Relaxed structures from a DFT study of atomic F adsorbed on Si-terminated tetragonal MoSi2(112) precovered with 14.5 F per nm²

They can include metastable forms and reference structures, such as a clean host or a free molecule. Learned potentials proposed many of the starting structures, and made any amorphous part.

A slab (F19Mo24Si60), relaxed in rev-vdW-DF2 with the first 48 atoms held:
103
Lattice="12.8556 0 0 -3.222 9.6417 0 0 0 25" pbc="T T F"
Si 3.178 3.18 6
Si 9.606 3.18 6
Si -0.039 6.394 6
Si 6.389 6.394 6
Si 3.172 9.608 6
Si 9.6 9.608 6
Si 5.609 2.397 6.673
Si 12.036 2.397 6.673
Si 2.392 5.611 6.673
Si 8.82 5.611 6.673
Si -0.825 8.825 6.673
Si 5.603 8.825 6.673
Mo 1.581 1.583 7.321
Mo 8.009 1.583 7.321
Mo 4.793 4.797 7.321
Mo 11.22 4.797 7.321
Mo 1.576 8.011 7.321
Mo 8.004 8.011 7.321
Si 3.982 0.769 7.968
Si 10.41 0.769 7.968
Si 0.765 3.983 7.968
Si 7.193 3.983 7.968
Si 3.977 7.197 7.968
Si 10.404 7.197 7.968
Si 3.196 3.199 8.641
Si 9.624 3.199 8.641
Si -0.02 6.413 8.641
Si 6.407 6.413 8.641
Si 3.191 9.627 8.641
Si 9.619 9.627 8.641
Mo 5.597 2.385 9.289
Mo 12.024 2.385 9.289
Mo 2.38 5.599 9.289
Mo 8.808 5.599 9.289
Mo -0.836 8.813 9.289
Mo 5.591 8.813 9.289
Si 1.57 1.571 9.937
Si 7.997 1.571 9.937
Si 4.781 4.785 9.937
Si 11.209 4.785 9.937
Si 1.564 7.999 9.937
Si 7.992 7.999 9.937
Si 4 0.787 10.609
Si 10.428 0.787 10.609
Si 0.784 4.001 10.609
Si 7.212 4.001 10.609
Si 3.995 7.215 10.609
Si 10.423 7.215 10.609
Mo 3.193 3.18 11.229
Mo 9.591 3.185 11.24
Mo -0.029 6.389 11.211
Mo 6.381 6.383 11.231
Mo 3.163 9.599 11.24
Mo 9.613 9.633 11.282
Si 5.586 2.315 11.906
Si 2.381 5.558 11.878
Si 11.96 2.419 12.025
Si -0.854 8.817 11.981
Si 5.545 8.762 12.043
Si 8.765 5.572 12.051
Si 4.778 4.777 12.407
Si 1.627 1.633 12.484
Si 8.032 1.577 12.454
Si -1.597 4.841 12.504
Si 1.545 7.972 12.545
Si 7.989 8.013 12.476
Mo 0.826 4.019 13.124
Mo 4.061 0.79 13.226
Mo 10.42 0.837 13.22
Mo 3.985 7.148 13.237
Mo -2.395 7.248 13.204
Mo 7.14 3.987 13.266
Si -0.057 6.366 13.736
Si 9.414 9.435 13.827
Si 2.846 2.906 14.132
Si 5.566 2.422 14.496
Si 8.858 2.633 14.463
Si 5.469 5.557 14.504
Si 2.206 5.847 14.508
Si 2.574 9.003 14.468
F 0.597 0.804 14.886
Si 11.469 2.231 15.039
F -0.047 3.228 15.049
F 9.634 6.061 14.996
F 6.436 9.261 15.031
Si 8.104 5.38 15.118
Si 5.043 8.357 15.087
F 10.456 3.631 15.208
F -0.298 9.451 15.152
F 7.27 0.18 15.303
F 7.369 6.842 15.39
Si -1.302 8.142 15.39
F 2.747 2.778 15.747
F 2.019 8.588 15.926
F 8.621 2.144 15.98
F 5.132 5.168 16.03
F 5.598 2.288 16.093
F 2.162 5.67 16.099
F -0.391 7.125 16.257
F 11.474 1.69 16.529
F -2.339 8.556 16.536
F 8.184 4.809 16.601
F 5.059 7.919 16.611

A slab (F19Mo24Si60), relaxed in rev-vdW-DF2 with the first 48 atoms held:
103
Lattice="12.8556 0 0 -3.222 9.6417 0 0 0 25" pbc="T T F"
Si 3.178 3.18 6
Si 9.606 3.18 6
Si -0.039 6.394 6
Si 6.389 6.394 6
Si 3.172 9.608 6
Si 9.6 9.608 6
Si 5.609 2.397 6.673
Si 12.036 2.397 6.673
Si 2.392 5.611 6.673
Si 8.82 5.611 6.673
Si -0.825 8.825 6.673
Si 5.603 8.825 6.673
Mo 1.581 1.583 7.321
Mo 8.009 1.583 7.321
Mo 4.793 4.797 7.321
Mo 11.22 4.797 7.321
Mo 1.576 8.011 7.321
Mo 8.004 8.011 7.321
Si 3.982 0.769 7.968
Si 10.41 0.769 7.968
Si 0.765 3.983 7.968
Si 7.193 3.983 7.968
Si 3.977 7.197 7.968
Si 10.404 7.197 7.968
Si 3.196 3.199 8.641
Si 9.624 3.199 8.641
Si -0.02 6.413 8.641
Si 6.407 6.413 8.641
Si 3.191 9.627 8.641
Si 9.619 9.627 8.641
Mo 5.597 2.385 9.289
Mo 12.024 2.385 9.289
Mo 2.38 5.599 9.289
Mo 8.808 5.599 9.289
Mo -0.836 8.813 9.289
Mo 5.591 8.813 9.289
Si 1.57 1.571 9.937
Si 7.997 1.571 9.937
Si 4.781 4.785 9.937
Si 11.209 4.785 9.937
Si 1.564 7.999 9.937
Si 7.992 7.999 9.937
Si 4 0.787 10.609
Si 10.428 0.787 10.609
Si 0.784 4.001 10.609
Si 7.212 4.001 10.609
Si 3.995 7.215 10.609
Si 10.423 7.215 10.609
Mo 3.19 3.18 11.223
Mo 9.591 3.18 11.231
Mo 6.38 6.393 11.209
Mo 3.173 9.598 11.229
Mo -0.019 6.401 11.275
Mo 9.611 9.625 11.291
Si 5.585 2.308 11.932
Si 2.365 5.564 11.906
Si 11.981 2.388 12.029
Si 8.723 5.566 12.038
Si -0.843 8.823 12.004
Si 5.537 8.751 12.06
Si 4.82 4.8 12.335
Si 8.016 1.589 12.446
Si 1.661 1.635 12.529
Si 11.186 4.778 12.457
Si 1.626 8.005 12.491
Si 7.964 8.019 12.477
Mo 4.06 0.769 13.193
Mo 10.404 0.854 13.229
Mo 0.829 4.013 13.152
Mo 10.43 7.231 13.176
Mo 7.119 3.977 13.265
Mo 3.966 7.114 13.256
Si -0.244 6.114 13.8
Si 9.368 9.427 13.831
Si 3 2.97 14.244
Si 5.446 2.511 14.532
Si 8.778 2.609 14.464
Si 2.559 5.41 14.525
Si 2.6 9.013 14.457
Si 5.207 5.235 14.634
F 0.022 3.064 15.038
F 9.587 6.095 14.953
F 6.44 9.29 15.038
F 0.535 0.5 15.116
Si 11.405 2.275 15.078
Si 8.033 5.449 15.083
Si -1.234 8.232 15.121
Si 5.079 8.326 15.084
F -0.225 9.534 15.099
F 7.292 0.194 15.226
F 10.576 3.719 15.288
F 7.347 6.925 15.297
F 0.107 7.055 15.389
F 2.574 2.52 15.752
F 2.065 8.643 15.935
F 8.622 2.189 16.011
F 5.578 2.272 16.118
F 2.26 5.511 16.104
F 5.22 5.203 16.245
F 11.412 1.669 16.546
F 8.125 4.898 16.574
F 5.065 7.955 16.624
F -1.788 8.142 16.601

A slab (F19Mo24Si60), relaxed in rev-vdW-DF2 with the first 48 atoms held:
103
Lattice="12.8556 0 0 -3.222 9.6417 0 0 0 25" pbc="T T F"
Si 3.178 3.18 6
Si 9.606 3.18 6
Si -0.039 6.394 6
Si 6.389 6.394 6
Si 3.172 9.608 6
Si 9.6 9.608 6
Si 5.609 2.397 6.673
Si 12.036 2.397 6.673
Si 2.392 5.611 6.673
Si 8.82 5.611 6.673
Si -0.825 8.825 6.673
Si 5.603 8.825 6.673
Mo 1.581 1.583 7.321
Mo 8.009 1.583 7.321
Mo 4.793 4.797 7.321
Mo 11.22 4.797 7.321
Mo 1.576 8.011 7.321
Mo 8.004 8.011 7.321
Si 3.982 0.769 7.968
Si 10.41 0.769 7.968
Si 0.765 3.983 7.968
Si 7.193 3.983 7.968
Si 3.977 7.197 7.968
Si 10.404 7.197 7.968
Si 3.196 3.199 8.641
Si 9.624 3.199 8.641
Si -0.02 6.413 8.641
Si 6.407 6.413 8.641
Si 3.191 9.627 8.641
Si 9.619 9.627 8.641
Mo 5.597 2.385 9.289
Mo 12.024 2.385 9.289
Mo 2.38 5.599 9.289
Mo 8.808 5.599 9.289
Mo -0.836 8.813 9.289
Mo 5.591 8.813 9.289
Si 1.57 1.571 9.937
Si 7.997 1.571 9.937
Si 4.781 4.785 9.937
Si 11.209 4.785 9.937
Si 1.564 7.999 9.937
Si 7.992 7.999 9.937
Si 4 0.787 10.609
Si 10.428 0.787 10.609
Si 0.784 4.001 10.609
Si 7.212 4.001 10.609
Si 3.995 7.215 10.609
Si 10.423 7.215 10.609
Mo 3.181 3.173 11.228
Mo 9.598 3.186 11.235
Mo -0.022 6.392 11.211
Mo 6.394 6.396 11.23
Mo 3.169 9.601 11.242
Mo 9.589 9.613 11.197
Si 2.398 5.538 11.902
Si -0.851 8.826 11.948
Si 5.558 2.324 11.958
Si 11.975 2.423 11.994
Si 5.556 8.777 12.039
Si 8.771 5.587 12.052
Si 4.816 4.802 12.393
Si 8.027 1.599 12.458
Si -1.583 4.851 12.501
Si 1.551 7.979 12.529
Si 8.05 8.066 12.51
Si 1.543 1.545 12.601
Mo 0.837 4.016 13.143
Mo 4.038 0.778 13.217
Mo 10.431 0.857 13.207
Mo 4 7.157 13.236
Mo -2.381 7.259 13.176
Mo 7.158 4.005 13.268
Si -0.079 6.386 13.743
Si 9.574 9.603 13.734
Si 2.729 2.751 14.348
Si 2.567 9.029 14.447
Si 8.852 2.638 14.476
Si 5.565 5.654 14.486
Si 2.189 5.871 14.502
Si 5.503 2.478 14.593
Si 11.457 2.206 15.046
F -0.037 3.155 15.041
F 9.711 6.055 14.977
F 6.455 9.279 14.997
F 4.033 3.68 15.108
Si 8.164 5.413 15.093
Si 5.044 8.397 15.076
F -0.254 9.473 15.09
F 7.28 0.224 15.235
F 10.496 3.615 15.274
F 7.487 6.92 15.282
Si -1.41 8.31 15.34
F 2.22 2.221 15.787
F 2.039 8.604 15.914
F 8.635 2.147 15.995
F 5.741 2.16 16.148
F 5.436 5.453 16.08
F 2.155 5.689 16.097
F -0.69 7.286 16.352
F -2.435 9.031 16.351
F 11.518 1.593 16.506
F 8.229 4.882 16.59
F 5.058 8.031 16.617

A slab (F19Mo24Si60), relaxed in rev-vdW-DF2 with the first 48 atoms held:
103
Lattice="12.8556 0 0 -3.222 9.6417 0 0 0 25" pbc="T T F"
Si 3.178 3.18 6
Si 9.606 3.18 6
Si -0.039 6.394 6
Si 6.389 6.394 6
Si 3.172 9.608 6
Si 9.6 9.608 6
Si 5.609 2.397 6.673
Si 12.036 2.397 6.673
Si 2.392 5.611 6.673
Si 8.82 5.611 6.673
Si -0.825 8.825 6.673
Si 5.603 8.825 6.673
Mo 1.581 1.583 7.321
Mo 8.009 1.583 7.321
Mo 4.793 4.797 7.321
Mo 11.22 4.797 7.321
Mo 1.576 8.011 7.321
Mo 8.004 8.011 7.321
Si 3.982 0.769 7.968
Si 10.41 0.769 7.968
Si 0.765 3.983 7.968
Si 7.193 3.983 7.968
Si 3.977 7.197 7.968
Si 10.404 7.197 7.968
Si 3.196 3.199 8.641
Si 9.624 3.199 8.641
Si -0.02 6.413 8.641
Si 6.407 6.413 8.641
Si 3.191 9.627 8.641
Si 9.619 9.627 8.641
Mo 5.597 2.385 9.289
Mo 12.024 2.385 9.289
Mo 2.38 5.599 9.289
Mo 8.808 5.599 9.289
Mo -0.836 8.813 9.289
Mo 5.591 8.813 9.289
Si 1.57 1.571 9.937
Si 7.997 1.571 9.937
Si 4.781 4.785 9.937
Si 11.209 4.785 9.937
Si 1.564 7.999 9.937
Si 7.992 7.999 9.937
Si 4 0.787 10.609
Si 10.428 0.787 10.609
Si 0.784 4.001 10.609
Si 7.212 4.001 10.609
Si 3.995 7.215 10.609
Si 10.423 7.215 10.609
Mo 3.19 3.18 11.223
Mo 9.591 3.181 11.231
Mo 6.38 6.393 11.209
Mo 3.174 9.598 11.229
Mo -0.019 6.401 11.276
Mo 9.612 9.625 11.291
Si 5.585 2.308 11.932
Si 2.365 5.564 11.906
Si 11.982 2.388 12.029
Si 8.723 5.566 12.038
Si -0.843 8.823 12.004
Si 5.537 8.751 12.06
Si 4.82 4.8 12.335
Si 8.015 1.589 12.446
Si 1.661 1.635 12.529
Si 11.186 4.777 12.457
Si 1.626 8.005 12.491
Si 7.965 8.02 12.477
Mo 4.06 0.769 13.194
Mo 10.404 0.855 13.229
Mo 0.829 4.012 13.153
Mo 10.43 7.23 13.176
Mo 7.119 3.977 13.265
Mo 3.967 7.114 13.256
Si -0.245 6.112 13.8
Si 9.369 9.428 13.831
Si 3.001 2.97 14.244
Si 5.446 2.512 14.533
Si 8.777 2.608 14.464
Si 2.561 5.409 14.525
Si 2.601 9.013 14.457
Si 5.208 5.235 14.634
F 0.023 3.063 15.037
F 9.588 6.093 14.952
F 6.439 9.292 15.038
F 0.537 0.502 15.113
Si 11.405 2.276 15.079
Si 8.034 5.449 15.083
Si -1.233 8.231 15.121
Si 5.08 8.326 15.084
F -0.226 9.535 15.099
F 7.291 0.194 15.227
F 10.579 3.719 15.298
F 7.35 6.927 15.293
F 0.107 7.056 15.389
F 2.574 2.52 15.752
F 2.066 8.644 15.935
F 8.621 2.189 16.011
F 5.577 2.272 16.118
F 2.263 5.51 16.104
F 5.219 5.203 16.245
F 11.413 1.662 16.544
F 8.124 4.899 16.574
F 5.065 7.954 16.624
F -1.788 8.142 16.6

A slab (F18Mo24Si60), relaxed in rev-vdW-DF2 with the first 48 atoms held:
102
Lattice="12.8556 0 0 -3.222 9.6417 0 0 0 25" pbc="T T F"
Si 3.178 3.18 6
Si 9.606 3.18 6
Si -0.039 6.394 6
Si 6.389 6.394 6
Si 3.172 9.608 6
Si 9.6 9.608 6
Si 5.609 2.397 6.673
Si 12.036 2.397 6.673
Si 2.392 5.611 6.673
Si 8.82 5.611 6.673
Si -0.825 8.825 6.673
Si 5.603 8.825 6.673
Mo 1.581 1.583 7.321
Mo 8.009 1.583 7.321
Mo 4.793 4.797 7.321
Mo 11.22 4.797 7.321
Mo 1.576 8.011 7.321
Mo 8.004 8.011 7.321
Si 3.982 0.769 7.968
Si 10.41 0.769 7.968
Si 0.765 3.983 7.968
Si 7.193 3.983 7.968
Si 3.977 7.197 7.968
Si 10.404 7.197 7.968
Si 3.196 3.199 8.641
Si 9.624 3.199 8.641
Si -0.02 6.413 8.641
Si 6.407 6.413 8.641
Si 3.191 9.627 8.641
Si 9.619 9.627 8.641
Mo 5.597 2.385 9.289
Mo 12.024 2.385 9.289
Mo 2.38 5.599 9.289
Mo 8.808 5.599 9.289
Mo -0.836 8.813 9.289
Mo 5.591 8.813 9.289
Si 1.57 1.571 9.937
Si 7.997 1.571 9.937
Si 4.781 4.785 9.937
Si 11.209 4.785 9.937
Si 1.564 7.999 9.937
Si 7.992 7.999 9.937
Si 4 0.787 10.609
Si 10.428 0.787 10.609
Si 0.784 4.001 10.609
Si 7.212 4.001 10.609
Si 3.995 7.215 10.609
Si 10.423 7.215 10.609
Mo 3.19 3.174 11.219
Mo 9.595 3.181 11.235
Mo 6.375 6.385 11.228
Mo 3.169 9.597 11.232
Mo -0.025 6.399 11.251
Mo 9.617 9.636 11.299
Si 5.597 2.311 11.91
Si 2.377 5.559 11.877
Si 11.966 2.419 12.027
Si 8.753 5.556 12.03
Si -0.846 8.823 11.966
Si 5.548 8.756 12.051
Si 8.028 1.576 12.441
Si 4.778 4.763 12.398
Si 1.657 1.638 12.531
Si -1.6 4.837 12.514
Si 1.575 7.984 12.528
Si 7.987 8.017 12.483
Mo 0.823 4.012 13.139
Mo 10.418 7.236 13.142
Mo 4.072 0.772 13.186
Mo 10.42 0.85 13.23
Mo 7.145 3.992 13.258
Mo 3.979 7.133 13.252
Si 0.025 6.334 13.793
Si 9.398 9.413 13.874
Si 2.958 2.986 14.162
Si 8.809 2.609 14.441
Si 5.467 2.519 14.491
Si 5.434 5.491 14.539
Si 2.406 5.604 14.532
Si 2.573 9.001 14.467
Si -1.064 8.138 14.945
F 0.031 3.067 15.029
F 9.644 6.097 14.952
F 6.418 9.284 15.041
F -0.208 9.551 15.039
Si 11.422 2.265 15.073
Si 8.116 5.413 15.088
Si 5.041 8.354 15.094
F 0.486 0.43 15.224
F 7.241 0.178 15.314
F 10.577 3.712 15.254
F 7.392 6.878 15.358
F 2.632 2.603 15.714
F 1.985 8.549 15.908
F 8.629 2.175 15.982
F 5.552 2.32 16.084
F 5.192 5.198 16.105
F 2.246 5.564 16.13
F -1.281 7.799 16.48
F 11.405 1.701 16.556
F 8.212 4.847 16.572
F 5.06 7.929 16.622
